Relaxed structures from a DFT study of the etch step (*N)3Si(NH2) + HCl(g) → (*N)3SiCl + NH3(g) (HCl replacing NH2) on β-Si3N4(10-10) with 4.5 NH2 and 4.5 NH per nm²

They can include metastable forms, forms that only their symmetry keeps from distorting, and reference structures, such as a clean host or a free molecule. Many lattices were held, and may come from another functional. Learned potentials proposed many of the starting structures, and made any amorphous part.

A slab (1 Cl, 31 H, 54 N and 36 Si atoms), relaxed in r2SCAN+rVV10 with the first 48 atoms held:
122
Lattice="11.5584 0 0 -1.5723 11.451 0 0 0 22.5" pbc="T T F"
H 10.957 0.417 6
H 8.768 2.325 6
H 6.58 4.234 6
H 4.391 6.142 6
H 2.203 8.051 6
H 0.014 9.96 6
H 4.838 0.961 7.159
H 2.649 2.869 7.159
H 0.461 4.778 7.159
H 9.831 6.686 7.159
H 7.642 8.595 7.159
H 5.454 10.504 7.159
Si 10.872 0.317 7.477
Si 8.683 2.225 7.477
Si 6.495 4.134 7.477
Si 4.306 6.042 7.477
Si 2.118 7.951 7.477
Si -0.071 9.859 7.477
N 5.232 0.477 7.955
N 9.247 0.663 7.975
N 3.044 2.386 7.955
N 7.058 2.571 7.975
N 0.855 4.294 7.955
N 4.87 4.48 7.975
N 10.225 6.203 7.955
N 2.681 6.388 7.975
N 8.037 8.111 7.955
N 0.493 8.297 7.975
N 5.848 10.02 7.955
N 9.863 10.205 7.975
N 0.355 1.511 8.179
N 9.725 3.42 8.179
N 7.536 5.328 8.179
N 5.348 7.237 8.179
N 3.159 9.145 8.179
N 0.971 11.054 8.179
Si 1.998 1.187 8.629
Si -0.191 3.095 8.629
Si 9.18 5.003 8.629
Si 6.991 6.912 8.629
Si 4.803 8.82 8.629
Si 2.614 10.729 8.629
Si 6.138 1.516 8.997
Si 3.95 3.425 8.997
Si 1.761 5.333 8.997
Si -0.427 7.242 8.997
Si 8.943 9.15 8.997
Si 6.754 11.059 8.997
N 7.253 0.6 9.942
N 5.065 2.502 9.941
N 0.688 6.316 9.945
N 10.055 8.234 9.944
N 2.876 4.409 9.95
N 7.869 10.145 9.95
N 2.097 1.282 10.353
N -0.089 3.185 10.353
N 9.291 5.09 10.352
N 7.116 7 10.356
N 4.925 8.905 10.359
N 2.754 10.847 10.367
Si 3.217 0.354 11.301
Si 1.028 2.263 11.302
Si 10.416 4.183 11.305
Si 8.242 6.088 11.309
Si 6.044 7.982 11.305
Si 3.852 9.891 11.312
Si 7.364 0.725 11.67
Si 5.178 2.626 11.667
Si 2.993 4.537 11.676
Si 0.82 6.486 11.667
Si 10.215 8.386 11.667
Si 7.99 10.27 11.68
N 6.819 2.308 12.116
N 0.311 8.086 12.086
N 8.995 0.396 12.155
N 4.63 4.2 12.15
N 2.442 6.103 12.174
N 9.618 9.943 12.17
N 4.135 1.411 12.309
N 1.964 3.309 12.294
N -0.227 5.264 12.276
N 9.15 7.175 12.287
N 2.951 8.816 12.341
N 6.933 9.062 12.317
N 0.707 10.748 12.298
N 4.77 10.946 12.322
N 0.126 1.244 12.37
N 9.523 3.152 12.379
N 7.346 5.051 12.378
N 5.152 6.934 12.36
Si 10.062 1.569 12.847
Si 7.886 3.463 12.836
Si 5.711 5.364 12.841
Si 3.527 7.27 12.833
Si 1.37 9.261 12.923
Si -0.873 11.135 12.854
H 5.285 10.408 13.014
H 3.582 1.774 13.078
H 7.331 8.592 13.121
H 1.636 3.424 13.243
H 9.35 6.853 13.225
H -0.291 5.156 13.279
H 2.933 11.115 13.845
N 2.302 10.472 14.337
N 7.806 3.183 14.541
N 10.02 1.344 14.563
N 5.654 5.107 14.553
N 3.527 7.08 14.553
N -0.788 11.136 14.579
H 1.576 11.012 14.812
H 9.085 1.501 14.931
H 6.885 3.414 14.909
H 4.749 5.364 14.939
Cl 0.638 8.31 14.872
H 11.481 0.055 14.978
H 2.65 7.201 15.042
H 2.83 9.944 15.024
H -0.602 10.235 15.006
H 10.65 1.962 15.066
H 8.494 3.696 15.083
H 6.369 5.606 15.071
H 4.271 7.555 15.05

A slab (1 Cl, 31 H, 54 N and 36 Si atoms), relaxed in r2SCAN+rVV10 with the first 48 atoms held:
122
Lattice="11.5584 0 0 -1.5723 11.451 0 0 0 22.5" pbc="T T F"
H 10.957 0.417 6
H 8.768 2.325 6
H 6.58 4.234 6
H 4.391 6.142 6
H 2.203 8.051 6
H 0.014 9.96 6
H 4.838 0.961 7.159
H 2.649 2.869 7.159
H 0.461 4.778 7.159
H 9.831 6.686 7.159
H 7.642 8.595 7.159
H 5.454 10.504 7.159
Si 10.872 0.317 7.477
Si 8.683 2.225 7.477
Si 6.495 4.134 7.477
Si 4.306 6.042 7.477
Si 2.118 7.951 7.477
Si -0.071 9.859 7.477
N 5.232 0.477 7.955
N 9.247 0.663 7.975
N 3.044 2.386 7.955
N 7.058 2.571 7.975
N 0.855 4.294 7.955
N 4.87 4.48 7.975
N 10.225 6.203 7.955
N 2.681 6.388 7.975
N 8.037 8.111 7.955
N 0.493 8.297 7.975
N 5.848 10.02 7.955
N 9.863 10.205 7.975
N 0.355 1.511 8.179
N 9.725 3.42 8.179
N 7.536 5.328 8.179
N 5.348 7.237 8.179
N 3.159 9.145 8.179
N 0.971 11.054 8.179
Si 1.998 1.187 8.629
Si -0.191 3.095 8.629
Si 9.18 5.003 8.629
Si 6.991 6.912 8.629
Si 4.803 8.82 8.629
Si 2.614 10.729 8.629
Si 6.138 1.516 8.997
Si 3.95 3.425 8.997
Si 1.761 5.333 8.997
Si -0.427 7.242 8.997
Si 8.943 9.15 8.997
Si 6.754 11.059 8.997
N 7.252 0.601 9.943
N 5.062 2.501 9.943
N 0.688 6.318 9.944
N 10.056 8.236 9.943
N 7.87 10.146 9.949
N 2.873 4.408 9.953
N 2.093 1.269 10.352
N -0.085 3.18 10.352
N 9.301 5.093 10.353
N 7.124 7.003 10.357
N 4.929 8.907 10.359
N 2.751 10.842 10.366
Si 3.214 0.347 11.302
Si 1.027 2.255 11.301
Si 10.421 4.179 11.305
Si 8.248 6.09 11.309
Si 6.048 7.982 11.304
Si 3.853 9.889 11.311
Si 7.361 0.722 11.672
Si 5.179 2.628 11.667
Si 2.99 4.533 11.679
Si 0.819 6.483 11.667
Si 10.214 8.386 11.667
Si 7.992 10.27 11.679
N 6.818 2.306 12.121
N 0.31 8.084 12.084
N 8.994 0.393 12.153
N 4.627 4.198 12.158
N 2.439 6.099 12.177
N 9.62 9.944 12.169
N 4.142 1.406 12.293
N 1.953 3.313 12.285
N -0.238 5.27 12.282
N 9.149 7.176 12.298
N 2.951 8.81 12.333
N 6.94 9.057 12.321
N 0.714 10.749 12.317
N 4.776 10.937 12.329
N 0.128 1.239 12.373
N 9.525 3.145 12.372
N 7.346 5.044 12.366
N 5.152 6.93 12.351
Si 10.062 1.564 12.845
Si 7.89 3.462 12.833
Si 5.715 5.363 12.838
Si 3.528 7.266 12.829
Si 1.372 9.254 12.922
Si -0.872 11.132 12.863
H 5.327 10.375 12.977
H 7.379 8.559 13.088
H 3.703 1.655 13.17
H -0.105 5.002 13.248
H 9.46 6.77 13.172
H 1.811 3.251 13.284
H 3.024 11.065 13.844
N 2.355 10.465 14.341
N 7.814 3.191 14.54
N 3.535 7.081 14.55
N 10.016 1.338 14.561
N 5.666 5.115 14.551
N -0.79 11.144 14.586
H 1.655 11.041 14.81
H 9.081 1.5 14.928
H 6.897 3.429 14.911
H 4.766 5.381 14.941
Cl 0.655 8.328 14.868
H 11.469 0.041 14.984
H 2.658 7.202 15.039
H 4.277 7.565 15.04
H 2.856 9.922 15.038
H -0.569 10.257 15.023
H 10.647 1.953 15.066
H 8.508 3.703 15.074
H 6.388 5.615 15.06

A slab (1 Cl, 31 H, 54 N and 36 Si atoms), relaxed in r2SCAN+rVV10 with the first 48 atoms held:
122
Lattice="11.5584 0 0 -1.5723 11.451 0 0 0 22.5" pbc="T T F"
H 10.957 0.417 6
H 8.768 2.325 6
H 6.58 4.234 6
H 4.391 6.142 6
H 2.203 8.051 6
H 0.014 9.96 6
H 4.838 0.961 7.159
H 2.649 2.869 7.159
H 0.461 4.778 7.159
H 9.831 6.686 7.159
H 7.642 8.595 7.159
H 5.454 10.504 7.159
Si 10.872 0.317 7.477
Si 8.683 2.225 7.477
Si 6.495 4.134 7.477
Si 4.306 6.042 7.477
Si 2.118 7.951 7.477
Si -0.071 9.859 7.477
N 5.232 0.477 7.955
N 9.247 0.663 7.975
N 3.044 2.386 7.955
N 7.058 2.571 7.975
N 0.855 4.294 7.955
N 4.87 4.48 7.975
N 10.225 6.203 7.955
N 2.681 6.388 7.975
N 8.037 8.111 7.955
N 0.493 8.297 7.975
N 5.848 10.02 7.955
N 9.863 10.205 7.975
N 0.355 1.511 8.179
N 9.725 3.42 8.179
N 7.536 5.328 8.179
N 5.348 7.237 8.179
N 3.159 9.145 8.179
N 0.971 11.054 8.179
Si 1.998 1.187 8.629
Si -0.191 3.095 8.629
Si 9.18 5.003 8.629
Si 6.991 6.912 8.629
Si 4.803 8.82 8.629
Si 2.614 10.729 8.629
Si 6.138 1.516 8.997
Si 3.95 3.425 8.997
Si 1.761 5.333 8.997
Si -0.427 7.242 8.997
Si 8.943 9.15 8.997
Si 6.754 11.059 8.997
N 7.249 0.592 9.944
N 5.062 2.507 9.948
N 2.876 4.416 9.944
N 0.687 6.328 9.942
N 10.061 8.239 9.947
N 7.871 10.14 9.945
N 2.116 1.266 10.36
N -0.063 3.188 10.356
N 9.311 5.1 10.355
N 7.121 7.009 10.356
N 4.927 8.918 10.358
N 2.71 10.793 10.358
Si 3.242 0.357 11.314
Si 1.048 2.262 11.307
Si 10.422 4.176 11.305
Si 8.244 6.092 11.307
Si 6.059 8.006 11.31
Si 3.864 9.905 11.309
Si 7.371 0.726 11.67
Si 5.185 2.633 11.675
Si 3.002 4.538 11.668
Si 0.808 6.446 11.662
Si 10.179 8.381 11.674
Si 8.012 10.286 11.67
N 9.014 0.408 12.125
N 6.821 2.306 12.148
N 2.443 6.117 12.125
N 0.267 8.03 12.145
N 9.653 9.962 12.149
N 4.637 4.219 12.153
N 4.135 1.432 12.303
N 1.952 3.337 12.308
N -0.226 5.239 12.312
N 9.165 7.15 12.296
N 6.981 9.068 12.275
N 4.754 10.977 12.288
N 0.144 1.235 12.36
N 9.522 3.138 12.358
N 7.344 5.045 12.357
N 5.158 6.966 12.37
N 2.965 8.854 12.379
N 0.776 10.768 12.396
Si 10.079 1.566 12.831
Si 7.899 3.471 12.835
Si 5.72 5.386 12.838
Si 3.521 7.268 12.825
Si 1.336 9.204 12.778
Si -0.853 11.141 12.895
H 2.305 2.881 13.141
H 0.195 4.744 13.091
H 4.389 1.078 13.224
H 9.487 6.73 13.159
H 7.036 8.865 13.263
H 4.469 11.078 13.259
N 9.99 1.33 14.54
N 3.436 6.928 14.519
N 7.816 3.235 14.556
N 5.698 5.154 14.558
N -0.876 11.165 14.601
H 9.071 1.553 14.911
H 6.945 3.637 14.911
H 4.791 5.431 14.93
H 2.494 6.819 14.868
Cl 1.259 9 14.89
H 6.4 5.718 15.03
H 9.766 11.334 14.999
N 5.505 0.808 15.115
H 6.334 1.4 15.051
H 10.688 1.836 15.075
H 8.582 3.669 15.061
H 3.902 7.598 15.121
H -0.37 10.454 15.103
H 4.771 1.383 15.52
H 5.7 0.081 15.796

A slab (1 Cl, 31 H, 54 N and 36 Si atoms), relaxed in r2SCAN+rVV10 with the first 48 atoms held:
122
Lattice="11.5584 0 0 -1.5723 11.451 0 0 0 22.5" pbc="T T F"
H 10.957 0.417 6
H 8.768 2.325 6
H 6.58 4.234 6
H 4.391 6.142 6
H 2.203 8.051 6
H 0.014 9.96 6
H 4.838 0.961 7.159
H 2.649 2.869 7.159
H 0.461 4.778 7.159
H 9.831 6.686 7.159
H 7.642 8.595 7.159
H 5.454 10.504 7.159
Si 10.872 0.317 7.477
Si 8.683 2.225 7.477
Si 6.495 4.134 7.477
Si 4.306 6.042 7.477
Si 2.118 7.951 7.477
Si -0.071 9.859 7.477
N 5.232 0.477 7.955
N 9.247 0.663 7.975
N 3.044 2.386 7.955
N 7.058 2.571 7.975
N 0.855 4.294 7.955
N 4.87 4.48 7.975
N 10.225 6.203 7.955
N 2.681 6.388 7.975
N 8.037 8.111 7.955
N 0.493 8.297 7.975
N 5.848 10.02 7.955
N 9.863 10.205 7.975
N 0.355 1.511 8.179
N 9.725 3.42 8.179
N 7.536 5.328 8.179
N 5.348 7.237 8.179
N 3.159 9.145 8.179
N 0.971 11.054 8.179
Si 1.998 1.187 8.629
Si -0.191 3.095 8.629
Si 9.18 5.003 8.629
Si 6.991 6.912 8.629
Si 4.803 8.82 8.629
Si 2.614 10.729 8.629
Si 6.138 1.516 8.997
Si 3.95 3.425 8.997
Si 1.761 5.333 8.997
Si -0.427 7.242 8.997
Si 8.943 9.15 8.997
Si 6.754 11.059 8.997
N 7.25 0.598 9.946
N 5.062 2.508 9.947
N 2.872 4.415 9.943
N 7.865 10.139 9.946
N 0.688 6.339 9.952
N 10.068 8.236 9.962
N 2.127 1.277 10.351
N -0.066 3.177 10.352
N 9.297 5.081 10.353
N 7.108 6.986 10.356
N 4.931 8.899 10.354
N 2.746 10.813 10.353
Si 3.238 0.347 11.295
Si 1.046 2.251 11.303
Si 10.412 4.152 11.301
Si 8.223 6.061 11.305
Si 6.039 7.974 11.309
Si 3.857 9.883 11.302
Si 7.363 0.72 11.674
Si 5.176 2.625 11.676
Si 2.985 4.521 11.67
Si 0.799 6.438 11.678
Si 10.165 8.349 11.697
Si 7.974 10.26 11.675
N 8.995 0.385 12.149
N 2.427 6.094 12.137
N 6.809 2.294 12.152
N 4.619 4.201 12.153
N 9.602 9.92 12.161
N 0.144 1.201 12.34
N 4.133 1.411 12.308
N 1.952 3.311 12.309
N -0.239 5.222 12.278
N 9.116 7.136 12.299
N 0.237 7.995 12.28
N 2.956 8.821 12.334
N 6.931 9.051 12.306
N 0.745 10.74 12.302
N 4.746 10.959 12.301
N 9.52 3.114 12.359
N 7.33 5.023 12.364
N 5.139 6.935 12.373
Si 10.082 1.54 12.84
Si 7.894 3.45 12.846
Si 5.703 5.357 12.848
Si 3.501 7.253 12.814
Si -0.865 11.085 12.822
Si 1.365 9.236 12.879
H 4.494 0.954 13.138
H 2.351 2.834 13.11
H -0.013 4.865 13.197
H 9.336 6.768 13.217
H 7.271 8.626 13.16
H 5.069 10.543 13.165
H -0.206 7.294 14.078
N 10.051 1.288 14.548
N 3.372 6.948 14.511
N -0.873 10.842 14.529
N 7.862 3.199 14.555
N 5.677 5.108 14.559
N 1.484 9.323 14.581
H 9.15 1.544 14.945
H 2.49 6.632 14.891
H 9.776 11.043 14.936
H 6.954 3.424 14.953
H 4.781 5.36 14.961
H 2.101 8.667 15.03
H -0.17 11.376 15.029
H 10.774 1.787 15.054
H 8.568 3.725 15.06
H 6.405 5.604 15.061
H 0.624 9.457 15.096
Cl -0.502 6.714 15.233
H 3.899 7.485 15.185

A slab (1 Cl, 31 H, 54 N and 36 Si atoms), relaxed in r2SCAN+rVV10 with the first 48 atoms held:
122
Lattice="11.5584 0 0 -1.5723 11.451 0 0 0 22.5" pbc="T T F"
H 10.957 0.417 6
H 8.768 2.325 6
H 6.58 4.234 6
H 4.391 6.142 6
H 2.203 8.051 6
H 0.014 9.96 6
H 4.838 0.961 7.159
H 2.649 2.869 7.159
H 0.461 4.778 7.159
H 9.831 6.686 7.159
H 7.642 8.595 7.159
H 5.454 10.504 7.159
Si 10.872 0.317 7.477
Si 8.683 2.225 7.477
Si 6.495 4.134 7.477
Si 4.306 6.042 7.477
Si 2.118 7.951 7.477
Si -0.071 9.859 7.477
N 5.232 0.477 7.955
N 9.247 0.663 7.975
N 3.044 2.386 7.955
N 7.058 2.571 7.975
N 0.855 4.294 7.955
N 4.87 4.48 7.975
N 10.225 6.203 7.955
N 2.681 6.388 7.975
N 8.037 8.111 7.955
N 0.493 8.297 7.975
N 5.848 10.02 7.955
N 9.863 10.205 7.975
N 0.355 1.511 8.179
N 9.725 3.42 8.179
N 7.536 5.328 8.179
N 5.348 7.237 8.179
N 3.159 9.145 8.179
N 0.971 11.054 8.179
Si 1.998 1.187 8.629
Si -0.191 3.095 8.629
Si 9.18 5.003 8.629
Si 6.991 6.912 8.629
Si 4.803 8.82 8.629
Si 2.614 10.729 8.629
Si 6.138 1.516 8.997
Si 3.95 3.425 8.997
Si 1.761 5.333 8.997
Si -0.427 7.242 8.997
Si 8.943 9.15 8.997
Si 6.754 11.059 8.997
N 5.06 2.505 9.948
N 2.869 4.406 9.941
N 7.87 10.142 9.95
N 7.254 0.599 9.951
N 0.696 6.35 9.955
N 10.086 8.242 9.962
N 9.279 5.084 10.349
N 4.928 8.912 10.349
N 2.736 10.828 10.347
N 2.104 1.273 10.352
N -0.082 3.178 10.355
N 7.104 6.999 10.356
Si 3.237 0.366 11.296
Si 1.042 2.262 11.315
Si 10.398 4.158 11.303
Si 8.214 6.068 11.311
Si 6.036 7.991 11.313
Si 3.86 9.907 11.29
Si 7.373 0.734 11.683
Si 5.186 2.639 11.678
Si 3.01 4.523 11.665
Si 0.821 6.377 11.67
Si 10.119 8.364 11.683
Si 7.984 10.281 11.68
N 4.642 4.223 12.147
N 2.452 6.099 12.11
N 9.629 9.943 12.133
N 9.012 0.404 12.173
N 6.818 2.31 12.151
N 4.141 1.428 12.284
N 1.964 3.329 12.276
N -0.246 5.223 12.27
N 9.123 7.139 12.295
N 2.938 8.845 12.306
N 6.947 9.065 12.29
N 0.752 10.76 12.331
N 4.755 10.97 12.287
N 0.152 1.237 12.398
N 9.503 3.142 12.369
N 7.321 5.049 12.381
N 5.127 6.969 12.382
N 0.223 7.961 12.389
Si 3.484 7.281 12.818
Si 10.078 1.583 12.871
Si 7.88 3.476 12.863
Si 5.698 5.394 12.87
Si 1.406 9.298 12.935
Si -0.87 11.116 12.87
H 4.269 1.149 13.247
H 7.127 8.751 13.234
H 4.922 10.658 13.235
H 2.018 3.114 13.263
H -0.394 5.228 13.278
H 9.287 6.868 13.264
H -0.095 7.563 13.357
N 3.241 7.024 14.5
N 10.044 1.412 14.588
N 7.814 3.233 14.568
N 5.636 5.186 14.579
N 1.407 9.379 14.627
N -0.963 10.977 14.583
H 2.347 6.628 14.772
H 11.354 0.044 14.926
H 6.892 3.432 14.949
H -1.041 10.024 14.926
H 9.115 1.587 14.966
H 4.76 5.525 14.971
H 0.917 10.19 14.995
H 10.68 2.049 15.06
H 8.491 3.78 15.092
H 6.398 5.633 15.078
Cl -0.566 6.739 15.069
H 3.493 7.76 15.148
H 1.177 8.562 15.181

A slab (1 Cl, 31 H, 54 N and 36 Si atoms), relaxed in r2SCAN+rVV10 with the first 48 atoms held:
122
Lattice="11.5584 0 0 -1.5723 11.451 0 0 0 22.5" pbc="T T F"
H 10.957 0.417 6
H 8.768 2.325 6
H 6.58 4.234 6
H 4.391 6.142 6
H 2.203 8.051 6
H 0.014 9.96 6
H 4.838 0.961 7.159
H 2.649 2.869 7.159
H 0.461 4.778 7.159
H 9.831 6.686 7.159
H 7.642 8.595 7.159
H 5.454 10.504 7.159
Si 10.872 0.317 7.477
Si 8.683 2.225 7.477
Si 6.495 4.134 7.477
Si 4.306 6.042 7.477
Si 2.118 7.951 7.477
Si -0.071 9.859 7.477
N 5.232 0.477 7.955
N 9.247 0.663 7.975
N 3.044 2.386 7.955
N 7.058 2.571 7.975
N 0.855 4.294 7.955
N 4.87 4.48 7.975
N 10.225 6.203 7.955
N 2.681 6.388 7.975
N 8.037 8.111 7.955
N 0.493 8.297 7.975
N 5.848 10.02 7.955
N 9.863 10.205 7.975
N 0.355 1.511 8.179
N 9.725 3.42 8.179
N 7.536 5.328 8.179
N 5.348 7.237 8.179
N 3.159 9.145 8.179
N 0.971 11.054 8.179
Si 1.998 1.187 8.629
Si -0.191 3.095 8.629
Si 9.18 5.003 8.629
Si 6.991 6.912 8.629
Si 4.803 8.82 8.629
Si 2.614 10.729 8.629
Si 6.138 1.516 8.997
Si 3.95 3.425 8.997
Si 1.761 5.333 8.997
Si -0.427 7.242 8.997
Si 8.943 9.15 8.997
Si 6.754 11.059 8.997
N 7.252 0.601 9.945
N 5.063 2.507 9.943
N 2.875 4.408 9.941
N 0.687 6.322 9.937
N 10.056 8.237 9.947
N 7.874 10.148 9.949
N 2.129 1.289 10.361
N -0.081 3.178 10.351
N 9.285 5.081 10.354
N 7.112 6.998 10.363
N 4.93 8.909 10.362
N 2.742 10.818 10.362
Si 3.267 0.389 11.307
Si 1.062 2.29 11.308
Si 10.421 4.175 11.309
Si 8.239 6.08 11.317
Si 6.052 7.993 11.318
Si 3.881 9.917 11.312
Si 7.387 0.752 11.671
Si 5.207 2.666 11.667
Si 3.013 4.562 11.661
Si 0.812 6.439 11.661
Si 10.178 8.363 11.669
Si 7.998 10.286 11.675
N 9.023 0.415 12.141
N 6.84 2.332 12.136
N 4.655 4.248 12.121
N 2.461 6.143 12.109
N 0.272 8.04 12.109
N 9.643 9.951 12.162
N 4.182 1.445 12.285
N 1.972 3.36 12.279
N -0.233 5.251 12.268
N 9.142 7.163 12.306
N 6.961 9.072 12.307
N 4.785 10.981 12.307
N 0.171 1.253 12.381
N 9.537 3.148 12.389
N 7.353 5.061 12.403
N 5.161 6.978 12.411
N 2.983 8.878 12.396
N 0.797 10.793 12.386
Si 1.342 9.205 12.737
Si -0.849 11.134 12.829
Si 10.093 1.575 12.858
Si 7.91 3.481 12.868
Si 5.72 5.39 12.866
Si 3.517 7.278 12.857
H 7.308 8.625 13.148
H 5.154 10.534 13.138
H 4.374 1.133 13.226
H 9.421 6.793 13.209
H 1.767 3.384 13.269
H -0.263 5.193 13.287
N 3.329 7.01 14.534
N 1.109 8.998 14.543
N 10.046 1.288 14.561
N 7.861 3.203 14.57
N 5.648 5.099 14.566
N -0.838 10.918 14.567
H 0.809 8.011 14.804
H 0.307 9.644 14.802
H 9.121 1.496 14.934
H 2.468 6.609 14.907
H 9.777 10.976 14.946
H 1.254 0.217 15.019
H 6.95 3.42 14.966
H 4.737 5.31 14.959
H 10.707 1.852 15.087
H 8.568 3.712 15.093
H 6.354 5.581 15.112
H 1.937 9.22 15.089
H 3.887 7.478 15.233
Cl 0.191 6.17 15.313

A slab (1 Cl, 31 H, 54 N and 36 Si atoms), relaxed in r2SCAN+rVV10 with the first 48 atoms held:
122
Lattice="11.5584 0 0 -1.5723 11.451 0 0 0 22.5" pbc="T T F"
H 10.957 0.417 6
H 8.768 2.325 6
H 6.58 4.234 6
H 4.391 6.142 6
H 2.203 8.051 6
H 0.014 9.96 6
H 4.838 0.961 7.159
H 2.649 2.869 7.159
H 0.461 4.778 7.159
H 9.831 6.686 7.159
H 7.642 8.595 7.159
H 5.454 10.504 7.159
Si 10.872 0.317 7.477
Si 8.683 2.225 7.477
Si 6.495 4.134 7.477
Si 4.306 6.042 7.477
Si 2.118 7.951 7.477
Si -0.071 9.859 7.477
N 5.232 0.477 7.955
N 9.247 0.663 7.975
N 3.044 2.386 7.955
N 7.058 2.571 7.975
N 0.855 4.294 7.955
N 4.87 4.48 7.975
N 10.225 6.203 7.955
N 2.681 6.388 7.975
N 8.037 8.111 7.955
N 0.493 8.297 7.975
N 5.848 10.02 7.955
N 9.863 10.205 7.975
N 0.355 1.511 8.179
N 9.725 3.42 8.179
N 7.536 5.328 8.179
N 5.348 7.237 8.179
N 3.159 9.145 8.179
N 0.971 11.054 8.179
Si 1.998 1.187 8.629
Si -0.191 3.095 8.629
Si 9.18 5.003 8.629
Si 6.991 6.912 8.629
Si 4.803 8.82 8.629
Si 2.614 10.729 8.629
Si 6.138 1.516 8.997
Si 3.95 3.425 8.997
Si 1.761 5.333 8.997
Si -0.427 7.242 8.997
Si 8.943 9.15 8.997
Si 6.754 11.059 8.997
N 7.251 0.601 9.944
N 5.064 2.507 9.943
N 2.875 4.409 9.94
N 0.688 6.322 9.937
N 10.056 8.237 9.947
N 7.874 10.147 9.947
N 2.128 1.286 10.36
N -0.079 3.179 10.352
N 9.287 5.082 10.355
N 7.113 6.999 10.364
N 4.929 8.908 10.362
N 2.742 10.817 10.363
Si 3.269 0.39 11.308
Si 1.064 2.292 11.307
Si 10.424 4.179 11.311
Si 8.241 6.083 11.318
Si 6.055 7.996 11.321
Si 3.882 9.918 11.313
Si 7.39 0.755 11.668
Si 5.209 2.669 11.665
Si 3.016 4.565 11.66
Si 0.815 6.442 11.66
Si 10.181 8.367 11.668
Si 8.003 10.292 11.671
N 9.028 0.421 12.133
N 6.844 2.337 12.132
N 4.659 4.252 12.12
N 2.466 6.147 12.105
N 0.276 8.044 12.108
N 9.648 9.957 12.158
N 4.183 1.448 12.284
N 1.979 3.359 12.275
N -0.23 5.256 12.269
N 9.146 7.167 12.306
N 6.966 9.08 12.302
N 4.787 10.986 12.303
N 0.175 1.258 12.385
N 9.541 3.152 12.394
N 7.356 5.065 12.406
N 5.165 6.984 12.419
N 2.987 8.883 12.404
N 0.801 10.797 12.391
Si 1.345 9.208 12.742
Si -0.845 11.138 12.832
Si 10.095 1.578 12.858
Si 7.913 3.484 12.87
Si 5.722 5.393 12.868
Si 3.519 7.28 12.86
H 4.373 1.137 13.227
H 9.417 6.802 13.213
H 7.282 8.667 13.17
H 5.131 10.555 13.152
H 1.805 3.349 13.271
H -0.261 5.199 13.288
N 3.319 7 14.534
N 1.11 9 14.547
N 10.036 1.273 14.559
N 7.858 3.2 14.571
N 5.646 5.1 14.569
N -0.836 10.922 14.569
H 0.805 8.013 14.807
H 0.31 9.647 14.807
H 9.107 1.476 14.923
H 2.452 6.598 14.893
H 9.778 10.977 14.946
H 1.253 0.222 15.023
H 6.947 3.423 14.964
H 4.731 5.306 14.955
H 10.688 1.838 15.095
H 8.564 3.706 15.097
H 6.344 5.593 15.116
H 1.937 9.218 15.094
H 3.867 7.459 15.245
Cl 0.188 6.179 15.323

A slab (1 Cl, 28 H, 53 N and 36 Si atoms), relaxed in r2SCAN+rVV10 with the first 48 atoms held:
118
Lattice="11.5584 0 0 -1.5723 11.451 0 0 0 22.5" pbc="T T F"
H 10.957 0.417 6
H 8.768 2.325 6
H 6.58 4.234 6
H 4.391 6.142 6
H 2.203 8.051 6
H 0.014 9.96 6
H 4.838 0.961 7.159
H 2.649 2.869 7.159
H 0.461 4.778 7.159
H 9.831 6.686 7.159
H 7.642 8.595 7.159
H 5.454 10.504 7.159
Si 10.872 0.317 7.477
Si 8.683 2.225 7.477
Si 6.495 4.134 7.477
Si 4.306 6.042 7.477
Si 2.118 7.951 7.477
Si -0.071 9.859 7.477
N 5.232 0.477 7.955
N 9.247 0.663 7.975
N 3.044 2.386 7.955
N 7.058 2.571 7.975
N 0.855 4.294 7.955
N 4.87 4.48 7.975
N 10.225 6.203 7.955
N 2.681 6.388 7.975
N 8.037 8.111 7.955
N 0.493 8.297 7.975
N 5.848 10.02 7.955
N 9.863 10.205 7.975
N 0.355 1.511 8.179
N 9.725 3.42 8.179
N 7.536 5.328 8.179
N 5.348 7.237 8.179
N 3.159 9.145 8.179
N 0.971 11.054 8.179
Si 1.998 1.187 8.629
Si -0.191 3.095 8.629
Si 9.18 5.003 8.629
Si 6.991 6.912 8.629
Si 4.803 8.82 8.629
Si 2.614 10.729 8.629
Si 6.138 1.516 8.997
Si 3.95 3.425 8.997
Si 1.761 5.333 8.997
Si -0.427 7.242 8.997
Si 8.943 9.15 8.997
Si 6.754 11.059 8.997
N 7.251 0.598 9.948
N 5.059 2.506 9.946
N 2.872 4.414 9.943
N 0.684 6.326 9.945
N 10.061 8.234 9.944
N 7.867 10.142 9.945
N 2.12 1.268 10.357
N -0.067 3.176 10.357
N 9.309 5.092 10.354
N 7.121 7.002 10.355
N 4.929 8.906 10.357
N 2.737 10.81 10.36
Si 3.243 0.358 11.306
Si 1.045 2.252 11.311
Si 10.413 4.157 11.307
Si 8.23 6.07 11.303
Si 6.047 7.986 11.307
Si 3.867 9.899 11.307
Si 7.386 0.731 11.679
Si 5.185 2.634 11.674
Si 2.996 4.531 11.667
Si 0.803 6.433 11.668
Si 10.169 8.349 11.668
Si 7.985 10.276 11.673
N 6.814 2.302 12.145
N 4.627 4.211 12.147
N 2.434 6.107 12.131
N 9.621 9.918 12.135
N 9.022 0.4 12.156
N 0.256 8.017 12.162
N 4.141 1.422 12.305
N 1.949 3.329 12.298
N 7.329 5.03 12.345
N -0.244 5.234 12.307
N 9.14 7.135 12.311
N 6.951 9.054 12.304
N 4.766 10.966 12.304
N 0.154 1.212 12.37
N 9.509 3.125 12.35
N 5.143 6.945 12.357
N 2.957 8.843 12.36
N 0.759 10.761 12.359
Si 7.892 3.463 12.843
Si 5.711 5.371 12.845
Si 3.513 7.258 12.822
Si 1.332 9.204 12.78
Si -0.889 11.095 12.83
Si 10.09 1.584 12.896
H 0.111 4.778 13.14
H 9.55 6.645 13.099
H 7.314 8.606 13.137
H 4.477 0.995 13.16
H 2.253 2.921 13.173
H 5.089 10.546 13.166
N 7.843 3.232 14.546
N 3.428 6.945 14.517
N -1.108 10.92 14.53
N 10.109 1.575 14.601
N 5.688 5.141 14.555
H -1.229 9.968 14.847
H 2.489 6.845 14.879
Cl 1.276 9.087 14.886
H 10.603 0.775 14.984
H 9.205 1.719 15.034
H 6.945 3.476 14.952
H 4.803 5.448 14.953
H 6.441 5.616 15.041
H 8.584 3.693 15.064
H 3.909 7.612 15.112
H -0.409 11.353 15.121
